Relaxed surfaces of TaRhO4 (I41md)

Miller indices refer to the conventional cell with roughly a = 6.6 Å, c = 6.0 Å. A slab's termination, or an adsorbate's site, needn't be the most stable one. Unless it was free, the lattice is the bulk crystal's, which may come from another functional.

A (100) slab (24 O, 6 Rh and 6 Ta atoms), relaxed in RPBE:
36
Lattice="6.0845 0 0 0 6.8012 0 0 0 24.4548" pbc="T T F"
O 1.484 0 7.457
O 4.555 0 7.548
Ta 0.017 0 8.595
O 2.928 2.045 8.695
O 0.079 2.121 8.67
O 0.079 4.68 8.67
O 2.928 4.756 8.695
Rh 3.003 0 8.84
Rh 4.514 3.401 8.771
Ta 1.57 3.401 9.05
O 1.418 0 10.169
O 4.591 0 10.205
O 4.556 3.401 10.787
O 1.606 3.401 10.931
Rh 1.503 0 12.227
Ta 4.653 0 12.227
O 3.085 1.387 12.227
O 6.023 1.38 12.227
Ta 3.288 3.401 12.227
Rh 6.064 3.401 12.227
O 3.085 5.414 12.227
O 6.023 5.421 12.227
O 1.606 3.401 13.524
O 4.556 3.401 13.668
O 4.591 0 14.25
O 1.418 0 14.286
Ta 1.57 3.401 15.405
Rh 3.003 0 15.615
Rh 4.514 3.401 15.684
O 2.928 2.045 15.76
O 0.079 2.121 15.785
O 0.079 4.68 15.785
O 2.928 4.756 15.76
Ta 0.017 0 15.86
O 4.555 0 16.907
O 1.484 0 16.998

A (100) slab with H added as an adsorbate (1 H, 24 O, 6 Rh and 6 Ta atoms), relaxed in RPBE with the first 24 atoms held:
37
Lattice="6.0845 0 0 0 6.8012 0 0 0 24.4548" pbc="T T F"
O 1.484 0 6.207
O 4.555 0 6.298
Ta 0.017 0 7.345
O 2.928 2.045 7.445
O 0.079 2.121 7.42
O 0.079 4.68 7.42
O 2.928 4.756 7.445
Rh 4.514 3.401 7.521
Rh 3.003 0 7.59
Ta 1.57 3.401 7.8
O 1.418 0 8.919
O 4.591 0 8.955
O 4.556 3.401 9.537
O 1.606 3.401 9.681
Rh 1.503 0 10.977
Ta 4.653 0 10.977
O 3.085 1.387 10.977
O 6.023 1.38 10.977
Ta 3.288 3.401 10.977
Rh 6.064 3.401 10.977
O 3.085 5.414 10.977
O 6.023 5.421 10.977
O 1.606 3.401 12.274
O 4.556 3.401 12.418
O 1.424 0.011 13.056
O 4.609 0.002 13.088
Ta 1.553 3.401 14.157
Rh 2.984 0.007 14.434
Rh 4.496 3.416 14.497
Ta 0.151 6.796 14.508
O 0.074 2.106 14.605
O 2.906 2.066 14.582
O 0.082 4.714 14.588
O 2.896 4.754 14.552
O 1.448 0.024 15.845
O 4.548 6.765 15.786
H 4.415 0.599 16.508
